Relaxed structures: Pm-3m LaPd3(111) on P-6m2 WC(11-20)

1 cell of LaPd3(111) on 2 of WC(11-20), with [1-10] along [0001]; the film is strained by −1.8% and −4.2% in the plane and +3.0% along its normal. The learned potential PET-MAD placed the film on the substrate, for up to three pairs of terminations. DFT then relaxed up to 6 Å on each side of the interface, with the rest of the substrate held and the rest of the film rigid, and the same atoms of each slab alone.

The interface (16 C, 5 La, 15 Pd and 16 W atoms), relaxed in r2SCAN+rVV10:
52
Lattice="-5.6658 0 0 -2.8329 -5.0315 0 0 0 35.84" pbc="T T F"
C -7.081 -4.07 6.71
C -4.248 -4.07 6.71
W -5.666 -2.609 6.677
W -2.833 -2.609 6.677
W -5.665 -5.025 7.974
W -2.832 -5.025 7.974
C -4.25 -1.667 8.005
C -1.417 -1.667 8.005
C -7.084 -4.196 9.475
C -4.251 -4.196 9.475
W -5.666 -2.506 9.475
W -2.833 -2.506 9.475
C -4.252 -1.681 10.924
C -1.419 -1.681 10.924
W -5.665 0 10.919
W -2.832 0 10.919
C -7.082 -4.188 12.368
C -4.25 -4.189 12.369
W -5.667 -2.515 12.375
W -2.834 -2.515 12.378
W -5.665 -5.027 13.816
W -2.832 -5.026 13.817
C -4.25 -1.675 13.826
C -1.417 -1.675 13.826
C -7.086 -4.178 15.28
C -4.245 -4.177 15.281
W -5.666 -2.497 15.289
W -2.833 -2.508 15.299
C -4.253 -1.561 16.621
C -1.411 -1.559 16.621
W -5.666 -0.022 16.684
W -2.832 -0.016 16.686
Pd -5.665 -2.616 18.09
La -2.831 -2.375 18.952
Pd -7.12 -4.913 19.055
Pd -4.211 -4.909 19.058
La -5.671 -3.718 21.447
Pd -2.836 -3.857 21.498
Pd -4.216 -1.291 21.496
Pd -1.449 -1.288 21.498
Pd -7.085 -2.984 23.962
Pd -4.252 -2.984 23.962
La -5.668 -0.469 23.962
Pd -2.836 -0.469 23.962
La -2.833 -2.148 26.405
Pd -7.066 -4.653 26.455
Pd -4.274 -4.653 26.456
Pd -5.669 -2.183 26.456
Pd -2.837 -3.831 28.794
Pd -4.261 -1.291 28.8
Pd -1.408 -1.29 28.802
La -5.672 -3.821 29.181

The strained slab of Pm-3m LaPd3(111) alone (5 La and 15 Pd atoms), relaxed in r2SCAN+rVV10:
20
Lattice="-5.6658 0 0 -2.8329 -5.0315 0 0 0 24" pbc="T T F"
La -2.832 -2.089 6.78
Pd -7.095 -4.62 7.162
Pd -4.231 -4.619 7.161
Pd -5.663 -2.07 7.165
La -5.665 -3.764 9.549
Pd -2.831 -3.734 9.514
Pd -4.23 -1.258 9.513
Pd -1.427 -1.254 9.513
Pd -7.079 -2.921 12.001
Pd -4.246 -2.921 12.001
La -5.662 -0.405 12.001
Pd -2.829 -0.405 12.001
La -2.826 -2.084 14.444
Pd -7.06 -4.589 14.494
Pd -4.268 -4.589 14.494
Pd -5.663 -2.119 14.495
Pd -2.83 -3.767 16.833
Pd -4.255 -1.228 16.838
Pd -1.402 -1.226 16.841
La -5.666 -3.757 17.22
